Relaxed crystal structures

ScPdSn (Pnma), relaxed in r2SCAN:
{"group": "Pnma", "cell": {"a": 6.729, "b": 4.542, "c": 7.792}, "sites": [["Sc", "4c", 1.0059, 0.25, 0.2186], ["Pd", "4c", 0.2947, 0.25, 0.9192], ["Sn", "4c", 0.2123, 0.25, 0.5884]]}
